Relaxed surfaces of ScCoSn (Pnma)

Miller indices refer to the conventional cell with roughly a = 6.7 Å, b = 4.4 Å, c = 7.3 Å. A slab's termination, or an adsorbate's site, needn't be the most stable one. Unless it was free, the lattice is the bulk crystal's, which may come from another functional.

A (101) slab with N added as an adsorbate (Co16NSc16Sn16, net moment 0.7 μB), relaxed in RPBE with the first 24 atoms held:
49
Lattice="8.9491 0 0 0.0245 10.0724 0 0 0 23.2556" pbc="T T F"
Sn 3.363 1.972 6.088
Sn 7.837 1.972 6.088
Sc 3.367 9.004 6.534
Sc 7.842 9.004 6.534
Sc 1.128 4.112 6.638
Sc 5.603 4.112 6.638
Sn 3.368 6.063 7.026
Sn 7.843 6.063 7.026
Co 1.131 7.251 7.088
Co 5.605 7.251 7.088
Co 1.124 1.653 7.406
Co 5.599 1.653 7.406
Co 3.359 3.609 8.154
Co 7.834 3.609 8.154
Sn 1.134 9.352 8.509
Sn 5.608 9.352 8.509
Co 3.37 8.074 8.877
Co 7.845 8.074 8.877
Sc 3.35 1.125 9.223
Sc 7.825 1.125 9.223
Sc 1.139 6.269 9.307
Sc 5.614 6.269 9.307
Sn 1.12 3.187 9.512
Sn 5.594 3.187 9.512
Sn 3.378 6.894 11.22
Sn 7.853 6.955 11.227
Sc 3.359 3.797 11.436
Sc 7.835 3.875 11.38
Sc 1.188 9.01 11.584
Sc 5.581 9.011 11.585
Co 1.131 1.987 11.859
Co 5.601 1.987 11.859
Sn 7.84 0.772 12.142
Sn 3.364 0.761 12.459
Co 1.136 6.464 12.526
Co 5.618 6.463 12.526
Co 3.373 8.376 13.333
Co 7.848 8.453 13.336
Sn 1.112 4.016 13.6
Sn 5.621 4.015 13.605
Co 3.365 2.957 13.665
Co 7.84 2.849 13.777
Sc 3.369 5.908 14.103
Sc 7.845 5.948 14.073
Sc 0.731 0.964 14.505
Sc 6.006 0.958 14.509
Sn 1.146 8.007 14.653
Sn 5.599 8.006 14.654
N 7.843 1.425 15.045
